Relaxed structures: Cu(111) on TiO2(100) (rutile structure)

The metal film is strained to fit the substrate, and the learned potential PET-MAD placed it. DFT then relaxed the substrate's upper half and the film's two nearest planes, with the rest of the film rigid.

The strained film alone (60 Cu atoms), relaxed in r2SCAN+rVV10:
60
Lattice="-4.5833 5.9037 0 -9.1667 -5.9037 0 0 0 27.9559" pbc="T T F"
Cu -8.324 -3.461 16.282
Cu -5.883 -3.062 16.28
Cu -9.861 -1.496 16.285
Cu -7.416 -1.099 16.283
Cu -4.971 -0.688 16.286
Cu -2.515 -0.313 16.285
Cu -0.082 0.078 16.283
Cu -11.388 0.475 16.285
Cu -8.95 0.863 16.289
Cu -6.501 1.263 16.296
Cu -4.057 1.651 16.289
Cu -1.606 2.055 16.298
Cu -8.04 3.234 16.286
Cu -5.583 3.611 16.288
Cu -3.14 4.018 16.288
Cu -9.432 -4.401 18.323
Cu -6.985 -4.006 18.33
Cu -10.965 -2.436 18.337
Cu -8.517 -2.045 18.327
Cu -6.07 -1.65 18.331
Cu -3.624 -1.252 18.329
Cu -12.489 -0.462 18.331
Cu -10.045 -0.075 18.334
Cu -7.601 0.312 18.339
Cu -5.159 0.718 18.343
Cu -2.713 1.101 18.332
Cu -9.124 2.288 18.33
Cu -6.69 2.684 18.325
Cu -4.239 3.074 18.332
Cu -5.762 5.044 18.333
Cu -8.083 -4.953 20.384
Cu -9.611 -2.986 20.384
Cu -7.167 -2.592 20.384
Cu -4.722 -2.198 20.384
Cu -11.139 -1.018 20.384
Cu -8.694 -0.624 20.384
Cu -6.25 -0.23 20.384
Cu -3.806 0.163 20.384
Cu -1.361 0.557 20.384
Cu -10.222 1.344 20.384
Cu -7.778 1.737 20.384
Cu -5.333 2.131 20.384
Cu -2.889 2.525 20.384
Cu -6.861 4.099 20.384
Cu -4.417 4.492 20.384
Cu -8.287 -3.51 22.44
Cu -5.843 -3.117 22.44
Cu -9.815 -1.542 22.44
Cu -7.37 -1.149 22.44
Cu -4.926 -0.755 22.44
Cu -2.481 -0.362 22.44
Cu -0.037 0.032 22.44
Cu -11.343 0.426 22.44
Cu -8.898 0.819 22.44
Cu -6.454 1.213 22.44
Cu -4.009 1.606 22.44
Cu -1.565 2 22.44
Cu -7.982 3.18 22.44
Cu -5.537 3.574 22.44
Cu -3.093 3.968 22.44

The substrate's slab alone (48 O and 24 Ti atoms), relaxed in r2SCAN+rVV10:
72
Lattice="-4.5833 5.9037 0 -9.1667 -5.9037 0 0 0 27.9559" pbc="T T F"
O -7.551 -2.952 5.5
O -12.134 0 5.5
O -7.551 0 5.5
O -2.967 0 5.5
O -7.551 2.952 5.5
O -2.967 2.952 5.5
Ti -7.053 -4.427 6.474
Ti -11.637 -1.475 6.474
Ti -7.053 -1.476 6.474
Ti -2.47 -1.476 6.474
Ti -7.053 1.476 6.474
Ti -2.47 1.476 6.474
O -10.447 -2.952 7.274
O -5.864 -2.952 7.274
O -10.447 -0.001 7.274
O -5.864 -0.001 7.274
O -1.281 -0.001 7.274
O -5.864 2.951 7.274
O -8.244 -4.428 7.854
O -8.244 -1.476 7.854
O -3.661 -1.476 7.854
O -8.244 1.476 7.854
O -3.66 1.476 7.854
O -3.66 4.428 7.854
Ti -9.301 -2.951 8.718
Ti -4.718 -2.951 8.718
Ti -9.301 0.001 8.718
Ti -4.718 0.001 8.718
Ti -0.134 0.001 8.718
Ti -4.718 2.953 8.718
O -10.064 -4.428 9.639
O -10.064 -1.476 9.639
O -5.48 -1.476 9.639
O -10.064 1.476 9.639
O -5.48 1.476 9.639
O -5.48 4.428 9.639
O -7.781 -2.952 10.172
O -12.365 0 10.172
O -7.781 0 10.172
O -3.198 0 10.172
O -7.781 2.952 10.172
O -3.198 2.952 10.172
Ti -7.004 -4.428 11.079
Ti -11.587 -1.476 11.079
Ti -7.004 -1.476 11.079
Ti -2.421 -1.476 11.079
Ti -7.004 1.476 11.079
Ti -2.421 1.476 11.079
O -10.52 -2.952 11.932
O -5.937 -2.952 11.932
O -10.52 0 11.932
O -5.937 0 11.932
O -1.354 0 11.932
O -5.937 2.952 11.932
O -8.14 -4.428 12.531
O -8.14 -1.476 12.531
O -3.557 -1.476 12.531
O -8.14 1.476 12.531
O -3.557 1.476 12.531
O -3.557 4.428 12.531
Ti -9.337 -2.952 13.32
Ti -4.754 -2.952 13.32
Ti -9.337 0 13.32
Ti -4.754 0 13.32
Ti -0.171 0 13.32
Ti -4.754 2.952 13.32
O -9.841 -4.428 14.29
O -9.841 -1.476 14.29
O -5.258 -1.476 14.29
O -9.841 1.476 14.29
O -5.258 1.476 14.29
O -5.258 4.428 14.29

The strained film alone (60 Cu atoms), relaxed in r2SCAN+rVV10:
60
Lattice="-4.5833 5.9037 0 -9.1667 -5.9037 0 0 0 27.9559" pbc="T T F"
Cu -8.346 -3.474 16.575
Cu -5.902 -3.08 16.575
Cu -9.874 -1.506 16.575
Cu -7.429 -1.112 16.575
Cu -4.985 -0.719 16.575
Cu -2.541 -0.325 16.575
Cu -0.096 0.069 16.575
Cu -11.402 0.462 16.575
Cu -8.957 0.856 16.575
Cu -6.513 1.249 16.575
Cu -4.068 1.643 16.575
Cu -1.624 2.037 16.575
Cu -8.041 3.217 16.575
Cu -5.596 3.611 16.575
Cu -3.152 4.004 16.575
Cu -9.467 -4.392 18.631
Cu -7.022 -3.998 18.631
Cu -10.994 -2.424 18.631
Cu -8.55 -2.03 18.631
Cu -6.105 -1.637 18.631
Cu -3.661 -1.243 18.631
Cu -12.522 -0.456 18.631
Cu -10.078 -0.063 18.631
Cu -7.633 0.331 18.631
Cu -5.189 0.725 18.631
Cu -2.744 1.118 18.631
Cu -9.161 2.299 18.631
Cu -6.717 2.693 18.631
Cu -4.272 3.086 18.631
Cu -5.8 5.054 18.631
Cu -8.142 -4.917 20.687
Cu -9.67 -2.949 20.687
Cu -7.226 -2.555 20.687
Cu -4.781 -2.162 20.687
Cu -11.198 -0.981 20.687
Cu -8.754 -0.587 20.687
Cu -6.309 -0.194 20.687
Cu -3.865 0.2 20.687
Cu -1.42 0.593 20.687
Cu -10.281 1.381 20.687
Cu -7.837 1.774 20.687
Cu -5.393 2.168 20.687
Cu -2.948 2.561 20.687
Cu -6.92 4.136 20.687
Cu -4.476 4.529 20.687
Cu -8.346 -3.474 22.743
Cu -5.902 -3.08 22.743
Cu -9.874 -1.506 22.743
Cu -7.429 -1.112 22.743
Cu -4.985 -0.719 22.743
Cu -2.541 -0.325 22.743
Cu -0.096 0.069 22.743
Cu -11.402 0.462 22.743
Cu -8.957 0.856 22.743
Cu -6.513 1.249 22.743
Cu -4.068 1.643 22.743
Cu -1.624 2.037 22.743
Cu -8.041 3.217 22.743
Cu -5.596 3.611 22.743
Cu -3.152 4.004 22.743
